Relaxed structures: I4/mcm TiSb2(101) on C2/c Cu6Sn5(001)

4 cells of TiSb2(101) on 3 of Cu6Sn5(001), with [010] along [1-10]; the film is strained by +4.3% and −3.5% in the plane and −0.2% along its normal. The learned potential PET-MAD placed the film on the substrate, for up to three pairs of terminations. DFT then relaxed up to 6 Å on each side of the interface, with the rest of the substrate held and the rest of the film rigid, and the same atoms of each slab alone.

The interface (54 Cu, 48 Sb, 45 Sn and 24 Ti atoms), relaxed in r2SCAN+rVV10:
171
Lattice="6.56 0 0 1.1452 18.109 0 0 0 40.32" pbc="T T F"
Sn 1.588 3.799 6.952
Sn 4.156 9.835 6.952
Sn 6.724 15.872 6.952
Sn 4.803 4.57 7.322
Sn 0.812 10.607 7.322
Sn 3.38 16.643 7.322
Cu 1.847 1.244 7.411
Cu 4.415 7.28 7.411
Cu 6.984 13.316 7.411
Cu 2.464 5.966 8.211
Cu 5.032 12.002 8.211
Cu 7.6 18.038 8.211
Sn 4.262 1.528 8.332
Sn 6.83 7.565 8.332
Sn 2.839 13.601 8.332
Cu 0.397 4.874 9.143
Cu 2.966 10.91 9.143
Cu 5.534 16.946 9.143
Cu 2.182 0.039 9.598
Sn 0.672 2.216 9.555
Cu 4.751 6.075 9.598
Sn 3.241 8.252 9.555
Cu 7.319 12.111 9.598
Sn 5.809 14.289 9.555
Cu 4.99 3.558 9.998
Cu 0.998 9.594 9.998
Cu 3.567 15.631 9.998
Sn 2.64 4.69 10.569
Sn 5.208 10.727 10.569
Sn 1.217 16.763 10.569
Cu 3.126 2.066 10.876
Cu 5.694 8.103 10.876
Cu 1.703 14.139 10.876
Sn 6.175 5.513 11.69
Sn 2.183 11.55 11.69
Sn 4.752 17.586 11.69
Cu 1.225 0.81 11.94
Cu 3.793 6.846 11.94
Cu 6.362 12.883 11.94
Sn 5.414 2.176 12.228
Sn 1.422 8.213 12.228
Sn 3.991 14.249 12.228
Cu 1.909 5.568 12.997
Cu 4.477 11.604 12.997
Cu 7.046 17.64 12.997
Sn 2.382 2.922 13.324
Sn 4.95 8.958 13.324
Sn 0.958 14.994 13.324
Cu 6.565 4.127 13.914
Cu 2.574 10.164 13.914
Cu 5.142 16.2 13.914
Cu 0.27 1.588 14.369
Sn 4.279 5.446 14.369
Cu 2.839 7.624 14.369
Sn 6.848 11.482 14.369
Cu 5.407 13.66 14.369
Sn 2.856 17.519 14.369
Cu 4.597 2.826 14.824
Cu 0.606 8.862 14.824
Cu 3.174 14.899 14.824
Sn 4.74 0.194 15.354
Sn 0.758 6.228 15.402
Sn 3.373 12.24 15.46
Cu 2.508 1.654 15.745
Cu 1.113 13.698 15.723
Cu 5.081 7.692 15.763
Sn 0.235 3.138 16.486
Sn 2.853 9.178 16.499
Sn 5.431 15.181 16.482
Cu 0.608 0.39 16.709
Cu 3.128 6.455 16.774
Cu 5.788 12.464 16.811
Sn 3.407 3.74 17.04
Sn 2.092 15.81 17.042
Sn 6.064 9.768 17.118
Cu 6.39 17.305 17.704
Cu 1.169 5.191 17.823
Cu 3.862 11.29 17.939
Sn 2.964 0.638 18.186
Sn 5.489 6.635 18.187
Sn 1.632 12.728 18.174
Cu 5.538 4.02 18.727
Cu 1.697 10.05 18.717
Cu 4.369 16.114 18.75
Sn 5.876 1.43 18.995
Sn 1.992 7.385 19.105
Cu 3.398 5.176 19.203
Cu 2.166 17.355 19.154
Cu 6.124 11.297 19.331
Sn 4.881 13.566 19.285
Cu 2.335 14.935 19.555
Cu 3.609 2.719 19.804
Cu 6.359 8.581 19.769
Sn 3.996 9.827 20.126
Sn 1.132 3.919 20.202
Sn 6.548 16.33 20.183
Cu 1.658 1.228 20.462
Cu 4.361 7.254 20.519
Cu 7.365 13.254 20.606
Sb 6.829 10.271 21.669
Sb 3.115 5.396 21.844
Sb 3.172 14.095 21.807
Sb 6.029 0.717 21.875
Ti 5.346 3.695 21.945
Ti 2.656 16.913 22.018
Ti 2.143 8.215 22.063
Ti 5.461 12.515 22.248
Sb 6.405 6.45 22.29
Sb 2.989 1.924 22.481
Sb 3.315 10.752 22.806
Sb 6.701 15.071 22.756
Sb 0.929 3.502 23.792
Sb 4.466 7.957 23.82
Sb 4.854 16.985 23.817
Sb 1.336 12.438 24.041
Ti 2.034 6.236 24.344
Ti 5.019 1.678 24.363
Ti 5.56 10.664 24.444
Ti 2.46 15.179 24.413
Sb 4.251 4.441 24.707
Sb 1.159 8.909 24.734
Sb 1.736 17.979 24.684
Sb 4.666 13.421 24.839
Sb 2.659 1.398 26.106
Sb 6.256 5.943 26.114
Sb 3.224 10.434 26.15
Sb 6.761 14.961 26.184
Ti 1.876 4.177 26.466
Ti 5.413 8.684 26.519
Ti 5.979 17.746 26.468
Ti 2.402 13.213 26.568
Sb 5.999 2.42 26.946
Sb 3.005 6.947 26.946
Sb 6.571 11.474 26.946
Sb 3.578 16.002 26.946
Sb 4.072 4.039 28.271
Sb 1.078 8.566 28.271
Sb 4.645 13.093 28.271
Sb 1.651 17.621 28.271
Ti 1.669 2.279 28.745
Ti 5.235 6.807 28.745
Ti 2.242 11.334 28.745
Ti 5.808 15.861 28.745
Sb 3.861 0.513 29.107
Sb 0.868 5.041 29.107
Sb 4.434 9.568 29.107
Sb 1.44 14.095 29.107
Sb 5.924 2.01 30.433
Sb 2.93 6.538 30.433
Sb 6.497 11.065 30.433
Sb 3.503 15.592 30.433
Ti 1.526 0.206 30.807
Ti 5.093 4.733 30.807
Ti 2.099 9.26 30.807
Ti 5.665 13.787 30.807
Sb 2.596 2.929 31.503
Sb 6.162 7.456 31.503
Sb 3.168 11.983 31.503
Sb 6.735 16.511 31.503
Sb 3.642 0.246 32.838
Sb 0.648 4.774 32.838
Sb 4.215 9.301 32.838
Sb 1.221 13.828 32.838
Ti 5.023 2.953 32.936
Ti 2.03 7.48 32.936
Ti 5.596 12.008 32.936
Ti 2.602 16.535 32.936
Sb 0.391 0.906 33.418
Sb 3.958 5.434 33.418
Sb 0.964 9.961 33.418
Sb 4.53 14.488 33.418

The strained slab of I4/mcm TiSb2(101) alone (48 Sb and 24 Ti atoms), relaxed in r2SCAN+rVV10:
72
Lattice="6.56 0 0 1.1452 18.109 0 0 0 25.6" pbc="T T F"
Sb 6.035 0.914 6.976
Sb 3.041 5.44 6.976
Sb 6.608 9.969 6.975
Sb 3.614 14.496 6.974
Ti 5.015 3.392 7.485
Ti 2.02 7.919 7.485
Ti 5.586 12.447 7.485
Ti 2.593 16.974 7.485
Sb 2.851 1.579 7.637
Sb 6.417 6.107 7.637
Sb 3.423 10.634 7.637
Sb 6.99 15.161 7.637
Sb 0.874 3.407 8.911
Sb 4.44 7.933 8.912
Sb 1.446 12.46 8.912
Sb 5.013 16.987 8.912
Ti 4.978 1.611 9.618
Ti 1.984 6.138 9.618
Ti 5.551 10.665 9.618
Ti 2.557 15.192 9.618
Sb 4.13 4.337 9.987
Sb 1.136 8.864 9.987
Sb 4.702 13.391 9.987
Sb 1.708 17.919 9.987
Sb 2.641 1.328 11.334
Sb 6.207 5.855 11.334
Sb 3.213 10.382 11.334
Sb 6.78 14.909 11.334
Ti 1.819 4.082 11.692
Ti 5.385 8.61 11.692
Ti 2.391 13.137 11.692
Ti 5.957 17.664 11.692
Sb 5.974 2.364 12.141
Sb 2.981 6.891 12.141
Sb 6.547 11.419 12.141
Sb 3.553 15.946 12.141
Sb 4.048 3.983 13.466
Sb 1.054 8.511 13.466
Sb 4.62 13.038 13.466
Sb 1.627 17.565 13.466
Ti 1.644 2.224 13.941
Ti 5.211 6.751 13.941
Ti 2.217 11.278 13.941
Ti 5.783 15.806 13.941
Sb 3.837 0.458 14.302
Sb 0.843 4.985 14.302
Sb 4.41 9.512 14.302
Sb 1.416 14.04 14.302
Sb 5.899 1.955 15.629
Sb 2.906 6.482 15.629
Sb 6.472 11.009 15.629
Sb 3.478 15.537 15.629
Ti 1.502 0.15 16.003
Ti 5.068 4.677 16.003
Ti 2.074 9.204 16.003
Ti 5.641 13.732 16.003
Sb 2.571 2.873 16.698
Sb 6.137 7.4 16.698
Sb 3.144 11.928 16.698
Sb 6.71 16.455 16.698
Sb 3.617 0.191 18.034
Sb 0.624 4.718 18.034
Sb 4.19 9.245 18.034
Sb 1.196 13.772 18.034
Ti 4.999 2.897 18.131
Ti 2.005 7.425 18.131
Ti 5.571 11.952 18.131
Ti 2.578 16.479 18.131
Sb 0.367 0.851 18.614
Sb 3.933 5.378 18.614
Sb 0.939 9.905 18.614
Sb 4.506 14.433 18.614

The interface (54 Cu, 48 Sb, 45 Sn and 24 Ti atoms), relaxed in r2SCAN+rVV10:
171
Lattice="6.56 0 0 1.1452 18.109 0 0 0 40.32" pbc="T T F"
Sn 4.397 1.266 6.857
Sn 6.965 7.302 6.857
Sn 2.974 13.338 6.857
Cu 0.328 4.803 7.483
Cu 2.897 10.84 7.483
Cu 5.465 16.876 7.483
Sn 0.758 2.23 7.703
Sn 3.326 8.266 7.703
Sn 5.895 14.302 7.703
Cu 2.195 0.068 7.808
Cu 4.763 6.104 7.808
Cu 0.772 12.141 7.808
Cu 4.937 3.542 8.168
Cu 0.946 9.578 8.168
Cu 3.514 15.614 8.168
Sn 2.634 4.811 8.587
Sn 5.202 10.848 8.587
Sn 1.211 16.884 8.587
Cu 3.103 2.123 9.132
Cu 5.671 8.159 9.132
Cu 1.68 14.196 9.132
Sn 6.126 5.542 9.94
Sn 2.135 11.579 9.94
Sn 4.703 17.615 9.94
Cu 1.204 0.843 10.161
Cu 3.773 6.88 10.161
Cu 6.341 12.916 10.161
Sn 5.445 2.159 10.374
Sn 1.453 8.196 10.374
Sn 4.021 14.232 10.374
Cu 1.907 5.558 11.159
Cu 4.475 11.595 11.159
Cu 7.044 17.631 11.159
Sn 2.377 2.969 11.509
Sn 4.946 9.005 11.509
Sn 0.954 15.041 11.509
Cu 6.565 4.127 12.099
Cu 2.574 10.164 12.099
Cu 5.142 16.2 12.099
Cu 0.27 1.588 12.554
Sn 4.279 5.446 12.554
Cu 2.839 7.624 12.554
Sn 6.848 11.482 12.554
Cu 5.407 13.66 12.554
Sn 2.856 17.519 12.554
Cu 4.597 2.826 13.009
Cu 0.606 8.862 13.009
Cu 3.174 14.899 13.009
Sn 4.776 0.167 13.599
Sn 0.785 6.204 13.599
Sn 3.353 12.24 13.599
Cu 2.527 1.638 13.926
Cu 5.095 7.674 13.926
Cu 1.103 13.711 13.926
Sn 0.283 3.122 14.695
Sn 2.852 9.158 14.695
Sn 5.42 15.194 14.695
Cu 0.612 0.405 14.983
Cu 3.181 6.441 14.983
Cu 5.749 12.478 14.983
Sn 6.041 9.757 15.21
Sn 3.531 3.728 15.309
Sn 2.067 15.789 15.265
Cu 1.3 5.208 16.018
Cu 3.747 11.256 16.049
Cu 6.379 17.268 16.026
Sn 5.623 6.681 16.348
Sn 3.015 0.651 16.378
Sn 1.515 12.732 16.394
Cu 5.816 4.005 16.945
Cu 1.7 10.076 16.915
Cu 4.287 16.076 16.934
Cu 5.945 11.322 17.239
Sn 6.112 1.394 17.375
Sn 2.123 7.47 17.4
Cu 2.065 17.334 17.354
Cu 3.64 5.259 17.459
Sn 4.488 13.445 17.51
Cu 6.296 8.834 17.785
Cu 3.875 2.683 17.944
Cu 2.252 14.793 17.885
Sn 1.549 3.886 18.368
Sn 3.906 9.868 18.495
Sn 6.473 16.011 18.467
Cu 1.915 1.259 18.825
Cu 4.575 7.268 18.827
Cu 6.812 13.429 18.792
Sn 7.154 10.88 19.418
Sn 5.316 4.682 19.532
Sn 3.479 16.621 19.466
Cu 2.511 6.145 19.631
Cu 1.175 17.982 19.743
Sn 4.343 1.327 20.149
Sn 6.868 7.541 20.067
Cu 4.908 12.303 20.064
Sn 2.495 13.489 20.201
Cu 2.929 10.782 20.649
Cu 1.302 4.293 20.917
Cu 5.829 16.88 20.908
Sb 0.57 1.656 21.519
Sb 3.53 5.497 21.871
Sb 4.626 14.705 21.879
Ti 6.83 12.936 22.041
Sb 0.911 9.939 22.083
Ti 3.04 8.232 22.246
Ti 3.52 17.629 22.16
Ti 5.704 3.793 22.329
Sb 1.321 15.748 22.404
Sb 4.411 11.251 22.614
Sb 0.453 6.359 22.776
Sb 3.582 2.027 22.891
Sb 5.885 17.318 23.822
Sb 2.402 12.858 23.899
Sb 5.197 8.211 23.985
Sb 1.609 3.707 24.081
Ti 3.499 15.572 24.419
Ti 5.867 1.901 24.506
Ti 2.765 6.436 24.506
Ti 6.472 11.025 24.471
Sb 1.441 0.137 24.819
Sb 2.067 9.223 24.843
Sb 5.702 13.785 24.781
Sb 4.969 4.668 24.923
Sb 3.521 1.679 26.207
Sb 4.126 10.766 26.219
Sb 1.15 15.3 26.188
Sb 0.505 6.198 26.273
Ti 6.292 8.99 26.574
Ti 3.325 13.534 26.56
Ti 6.855 18.04 26.606
Ti 2.705 4.456 26.652
Sb 0.318 2.72 27.033
Sb 3.885 7.247 27.033
Sb 0.891 11.774 27.033
Sb 4.457 16.302 27.033
Sb 4.952 4.339 28.358
Sb 1.958 8.866 28.358
Sb 5.524 13.393 28.358
Sb 2.531 17.921 28.358
Ti 2.548 2.579 28.832
Ti 6.115 7.107 28.832
Ti 3.121 11.634 28.832
Ti 6.687 16.161 28.832
Sb 4.741 0.813 29.194
Sb 1.747 5.341 29.194
Sb 5.314 9.868 29.194
Sb 2.32 14.395 29.194
Sb 0.243 2.311 30.521
Sb 3.81 6.838 30.521
Sb 0.816 11.365 30.521
Sb 4.383 15.892 30.521
Ti 2.406 0.505 30.895
Ti 5.972 5.033 30.895
Ti 2.978 9.56 30.895
Ti 6.545 14.087 30.895
Sb 3.475 3.229 31.59
Sb 7.042 7.756 31.59
Sb 4.048 12.283 31.59
Sb 7.614 16.81 31.59
Sb 4.521 0.546 32.926
Sb 1.528 5.073 32.926
Sb 5.094 9.601 32.926
Sb 2.1 14.128 32.926
Ti 5.903 3.253 33.023
Ti 2.909 7.78 33.023
Ti 6.475 12.307 33.023
Ti 3.482 16.835 33.023
Sb 1.271 1.206 33.506
Sb 4.837 5.734 33.506
Sb 1.843 10.261 33.506
Sb 5.41 14.788 33.506

The interface (54 Cu, 48 Sb, 45 Sn and 24 Ti atoms), relaxed in r2SCAN+rVV10:
171
Lattice="6.56 0 0 1.1452 18.109 0 0 0 40.32" pbc="T T F"
Cu 6.415 0.147 7.01
Sn 4.17 1.441 6.951
Cu 2.423 6.183 7.01
Sn 6.738 7.477 6.951
Cu 4.992 12.219 7.01
Sn 2.746 13.514 6.951
Cu 0.403 4.924 7.716
Cu 2.971 10.961 7.716
Cu 5.54 16.997 7.716
Cu 2.165 0.054 8.038
Sn 0.806 2.334 7.975
Cu 4.733 6.09 8.038
Sn 3.375 8.371 7.975
Cu 7.301 12.127 8.038
Sn 5.943 14.407 7.975
Cu 5.015 3.541 8.425
Cu 1.023 9.578 8.425
Cu 3.592 15.614 8.425
Sn 2.697 4.676 9.055
Sn 5.266 10.713 9.055
Sn 1.274 16.749 9.055
Cu 3.143 2.069 9.411
Cu 5.711 8.105 9.411
Cu 1.72 14.142 9.411
Sn 6.123 5.519 10.182
Sn 2.131 11.555 10.182
Sn 4.7 17.591 10.182
Cu 1.203 0.836 10.431
Cu 3.771 6.873 10.431
Cu 6.34 12.909 10.431
Sn 5.463 2.166 10.662
Sn 1.472 8.202 10.662
Sn 4.04 14.238 10.662
Cu 1.897 5.558 11.471
Cu 4.466 11.594 11.471
Cu 7.034 17.631 11.471
Sn 2.382 2.922 11.799
Sn 4.95 8.958 11.799
Sn 0.958 14.994 11.799
Cu 6.565 4.127 12.389
Cu 2.574 10.164 12.389
Cu 5.142 16.2 12.389
Cu 0.27 1.588 12.844
Sn 4.279 5.446 12.844
Cu 2.839 7.624 12.844
Sn 6.848 11.482 12.844
Cu 5.407 13.66 12.844
Sn 2.856 17.519 12.844
Cu 4.597 2.826 13.3
Cu 0.606 8.862 13.3
Cu 3.174 14.899 13.3
Sn 4.776 0.167 13.889
Sn 0.785 6.204 13.889
Sn 3.353 12.24 13.889
Cu 2.527 1.638 14.217
Cu 5.095 7.674 14.217
Cu 1.103 13.711 14.217
Sn 0.283 3.122 14.985
Sn 2.852 9.158 14.985
Sn 5.42 15.194 14.985
Cu 3.208 6.412 15.209
Cu 5.756 12.455 15.246
Cu 0.567 0.404 15.258
Sn 3.511 3.708 15.519
Sn 6.062 9.734 15.558
Sn 1.965 15.844 15.595
Cu 1.308 5.17 16.285
Cu 3.851 11.244 16.327
Cu 6.317 17.3 16.384
Sn 5.628 6.625 16.596
Sn 1.571 12.698 16.651
Sn 2.852 0.638 16.754
Cu 4.154 16.131 17.13
Cu 5.826 4.006 17.229
Cu 1.808 10.07 17.243
Cu 3.528 5.282 17.605
Sn 2.17 7.439 17.572
Cu 6.121 11.274 17.646
Sn 4.72 13.549 17.585
Sn 6.037 1.382 17.662
Cu 3.743 2.781 18.023
Cu 1.957 17.243 17.986
Cu 6.433 8.64 18.081
Cu 2.32 14.739 18.084
Sn 4.035 9.882 18.783
Sn 1.453 4.048 18.91
Sn 5.923 16.327 19.024
Cu 1.819 1.433 19.137
Cu 4.56 7.315 19.055
Cu 6.862 13.673 19.145
Sn 5.049 4.715 19.64
Sn 0.843 10.354 19.807
Cu 5.201 11.928 19.883
Sn 2.834 12.959 20.008
Cu 6.366 0.375 20.082
Cu 2.817 5.997 20.201
Sn 0.529 7.17 20.226
Sn 4.144 1.758 20.43
Sn 1.931 15.911 20.389
Sb 3.319 8.317 21.469
Sb 6.755 12.806 21.76
Sb 3.947 17.305 21.835
Sb 6.247 3.619 22.01
Ti 1.837 1.848 22.116
Ti 2.438 11.005 22.073
Ti 6.089 15.566 22.055
Ti 5.241 6.409 22.167
Sb 2.942 4.582 22.488
Sb 6.087 0.094 22.643
Sb 6.597 9.072 22.663
Sb 3.722 13.819 22.662
Sb 4.7 10.888 23.812
Sb 4.116 1.803 23.892
Sb 1.082 6.28 23.879
Sb 1.724 15.412 23.888
Ti 5.197 4.538 24.414
Ti 2.277 9.074 24.358
Ti 5.885 13.617 24.412
Ti 2.861 18.106 24.429
Sb 4.4 7.304 24.732
Sb 1.484 11.826 24.72
Sb 0.872 2.754 24.798
Sb 5.042 16.353 24.754
Sb 2.92 4.306 26.139
Sb 6.5 8.811 26.107
Sb 3.526 13.343 26.14
Sb 7.093 17.886 26.145
Ti 5.123 2.542 26.525
Ti 2.118 7.065 26.508
Ti 5.709 11.585 26.481
Ti 2.717 16.117 26.521
Sb 2.722 0.794 26.948
Sb 6.288 5.321 26.948
Sb 3.295 9.848 26.948
Sb 6.861 14.375 26.948
Sb 0.795 2.413 28.273
Sb 4.362 6.94 28.273
Sb 1.368 11.467 28.273
Sb 4.934 15.994 28.273
Ti 4.952 0.653 28.747
Ti 1.958 5.18 28.747
Ti 5.525 9.708 28.747
Ti 2.531 14.235 28.747
Sb 4.151 3.414 29.108
Sb 1.157 7.942 29.108
Sb 4.724 12.469 29.108
Sb 1.73 16.996 29.108
Sb 2.647 0.384 30.435
Sb 6.214 4.912 30.435
Sb 3.22 9.439 30.435
Sb 6.786 13.966 30.435
Ti 1.816 3.107 30.809
Ti 5.382 7.634 30.809
Ti 2.388 12.161 30.809
Ti 5.955 16.688 30.809
Sb 5.879 1.302 31.505
Sb 2.885 5.83 31.505
Sb 6.452 10.357 31.505
Sb 3.458 14.884 31.505
Sb 3.931 3.147 32.84
Sb 0.938 7.675 32.84
Sb 4.504 12.202 32.84
Sb 1.51 16.729 32.84
Ti 1.746 1.327 32.938
Ti 5.313 5.854 32.938
Ti 2.319 10.381 32.938
Ti 5.885 14.909 32.938
Sb 0.681 3.808 33.42
Sb 4.247 8.335 33.42
Sb 1.253 12.862 33.42
Sb 4.82 17.389 33.42
